Relaxed surfaces of RhAs (Pnma)

Miller indices refer to the conventional cell with roughly a = 5.6 Å, b = 3.6 Å, c = 6.0 Å. A slab's termination, or an adsorbate's site, needn't be the most stable one. Unless it was free, the lattice is the bulk crystal's, which may come from another functional.

A (011) slab (16 As and 16 Rh atoms), relaxed in PBEsol:
32
Lattice="5.6113 0 0 0 7.0388 0 0 0 25.722" pbc="T T F"
As 3.89 0.827 7.232
As 4.527 4.346 7.232
Rh 5.593 2.271 8.258
Rh 2.824 5.79 8.258
Rh 2.886 2.902 8.44
Rh 5.53 6.421 8.44
As 1.755 0.827 9.13
As 1.051 4.346 9.13
As 4.47 2.586 10.319
As 3.947 6.106 10.319
Rh 0.019 0.569 11.189
Rh 2.787 4.088 11.189
Rh 2.808 1.116 11.456
Rh 5.609 4.635 11.456
As 1.093 2.581 12.345
As 1.712 6.1 12.345
As 4.518 0.759 13.377
As 3.899 4.278 13.377
Rh 2.803 2.224 14.266
Rh 0.002 5.744 14.266
Rh 5.593 2.771 14.533
Rh 2.824 6.291 14.533
As 1.142 0.754 15.403
As 1.664 4.273 15.403
As 3.856 2.513 16.592
As 4.561 6.033 16.592
Rh 2.725 0.438 17.282
Rh 0.081 3.957 17.282
Rh 0.018 1.069 17.464
Rh 2.787 4.588 17.464
As 1.721 2.513 18.49
As 1.084 6.032 18.49

A (101) slab (12 As and 12 Rh atoms), relaxed in PBEsol:
24
Lattice="3.6081 0 0 0 8.247 0 0 0 25.7997" pbc="T T F"
As 0.902 7.535 7.269
As 0.902 2.653 7.739
Rh 2.706 0.926 8.074
Rh 0.902 5.096 8.134
Rh 2.706 3.259 9.631
As 2.706 5.701 9.57
Rh 0.902 7.47 9.699
As 2.706 0.843 10.43
As 0.902 3.067 11.282
As 0.902 6.4 11.974
Rh 0.902 0.602 12.149
Rh 2.706 4.688 12.098
Rh 0.902 2.948 13.702
Rh 2.706 7.034 13.651
As 2.706 1.236 13.826
As 2.706 4.569 14.518
As 0.902 6.793 15.369
Rh 2.706 0.166 16.101
As 0.902 1.935 16.23
Rh 0.902 4.377 16.169
Rh 2.706 2.54 17.666
Rh 0.902 6.71 17.726
As 2.706 4.983 18.061
As 2.706 0.101 18.531

A (001) slab (24 As and 24 Rh atoms), relaxed in PBEsol:
48
Lattice="5.6113 0 0 0 7.2162 0 0 0 31.4198" pbc="T T F"
As 1.169 2.702 7.02
As 1.686 6.31 7.135
Rh 2.857 1.195 8.044
Rh 2.858 4.21 8.045
Rh 0.17 0.589 8.353
Rh 0.17 4.814 8.353
As 4.595 2.701 8.698
As 3.929 6.309 8.988
As 1.758 0.95 10.17
As 1.758 4.448 10.172
Rh 0.017 2.697 10.878
Rh 0.046 6.309 10.851
Rh 2.826 6.31 11.446
Rh 2.789 2.696 11.563
As 4.502 0.895 12.115
As 4.501 4.502 12.109
As 1.088 2.697 13.226
As 1.08 6.309 13.16
Rh 2.785 4.524 13.839
Rh 2.789 0.874 13.852
Rh 5.593 0.885 14.517
Rh 5.586 4.512 14.508
As 3.886 2.703 15.148
As 3.89 6.302 15.165
As 1.715 0.89 16.217
As 1.711 4.507 16.2
Rh 0.008 2.708 16.848
Rh 0.015 6.297 16.856
Rh 2.812 2.719 17.513
Rh 2.815 6.286 17.526
As 4.512 0.896 18.139
As 4.52 4.501 18.205
As 1.099 2.698 19.25
As 1.1 6.307 19.256
Rh 2.812 0.897 19.802
Rh 2.775 4.5 19.919
Rh 5.584 0.896 20.487
Rh 5.555 4.501 20.514
As 3.842 2.643 21.195
As 3.843 6.361 21.193
As 1.672 4.5 22.376
As 1.005 0.892 22.667
Rh 5.431 3.004 23.012
Rh 5.431 5.996 23.012
Rh 2.744 2.399 23.321
Rh 2.743 6.6 23.32
As 3.915 4.5 24.23
As 4.432 0.891 24.345

A (210) slab (20 As and 20 Rh atoms), relaxed in PBEsol:
40
Lattice="6.0437 0 0 0 9.1411 0 0 0 24.8065" pbc="T T F"
As 3.734 3.454 7.256
As 5.332 8.025 7.256
Rh 4.198 1.056 7.67
Rh 4.868 5.627 7.67
As 0.672 4.532 8.64
As 2.35 9.103 8.64
Rh 1.99 2.442 8.652
Rh 1.032 7.012 8.652
As 5.679 1.834 9.281
As 3.387 6.405 9.281
Rh 4.294 3.835 9.728
Rh 4.771 8.405 9.728
Rh 1.198 0.712 10.805
Rh 1.824 5.282 10.805
As 2.511 2.824 10.995
As 0.511 7.394 10.995
As 3.499 0.062 11.582
As 5.567 4.633 11.582
Rh 4.852 2.129 11.846
Rh 4.214 6.699 11.846
Rh 1.192 3.568 12.96
Rh 1.83 8.138 12.96
As 0.477 1.064 13.225
As 2.545 5.634 13.225
As 3.533 2.873 13.811
As 5.533 7.443 13.811
Rh 4.219 0.414 14.002
Rh 4.846 4.985 14.002
Rh 1.75 1.862 15.079
Rh 1.272 6.433 15.079
As 0.365 3.862 15.525
As 2.657 8.433 15.525
As 5.372 1.165 16.166
Rh 4.054 3.255 16.155
As 3.694 5.735 16.166
Rh 5.012 7.825 16.155
Rh 1.176 0.07 17.137
Rh 1.846 4.64 17.137
As 2.31 2.242 17.55
As 0.712 6.813 17.55
